Relaxed point defects in La2Ag5Al5 (Pmmm)

Each is one defect in a periodic cell, named by the atoms that it adds and removes. Nearby atoms may have rearranged, and its site needn't be the most stable one. Unless it was free, the lattice is the bulk crystal's, which may come from another functional.

One Al vacancy (Ag20Al19La8), relaxed in r2SCAN:
47
Lattice="8.8621 5.5443 0 17.7242 0 0 -8.8621 -11.0887 -9.7671" pbc="T T T"
Ag -4.488 -8.317 -8.163
Ag 8.919 -8.317 -8.163
Ag 0.001 -8.317 -8.125
Ag 4.43 -8.317 -8.125
Al -2.223 -6.942 -7.296
Al 2.216 -6.919 -7.309
Al 6.654 -6.942 -7.296
Al 11.078 -4.17 -7.309
Al 6.639 -4.146 -7.296
Al 15.516 -4.146 -7.296
Al 11.078 -6.966 -7.249
Al 2.216 -4.123 -7.249
Ag 0 -5.549 -6.637
Ag 4.431 -5.549 -6.637
Ag 8.862 -5.539 -6.637
Ag 13.293 -5.539 -6.637
Ag -2.216 -5.544 -4.884
Ag 2.216 -5.544 -4.884
Ag 6.647 -5.544 -4.884
Ag 11.078 -5.544 -4.884
La 0.018 -2.772 -4.893
La 4.413 -2.772 -4.893
La 8.88 -2.772 -4.874
La 13.275 -2.772 -4.874
Ag 4.431 -0.005 -3.13
Ag 8.862 0.005 -3.13
Ag 13.293 0.005 -3.13
Ag 17.724 -0.005 -3.13
Al 2.216 -1.375 -2.458
Al 6.654 -1.398 -2.471
Al 11.078 -1.422 -2.518
Al 15.501 -1.398 -2.471
Al 6.639 1.398 -2.471
Al 11.078 1.375 -2.458
Al 15.516 1.398 -2.471
Al 19.94 1.422 -2.518
Ag 8.863 2.772 -1.642
Ag 13.292 2.772 -1.642
Ag 17.781 2.772 -1.604
Ag 22.098 2.772 -1.604
La 8.795 0.016 0
La 13.36 0.016 0
Al 6.597 2.772 0
Al 11.078 2.772 0
Al 15.558 2.772 0
La 13.36 5.529 0
La 26.519 5.529 0
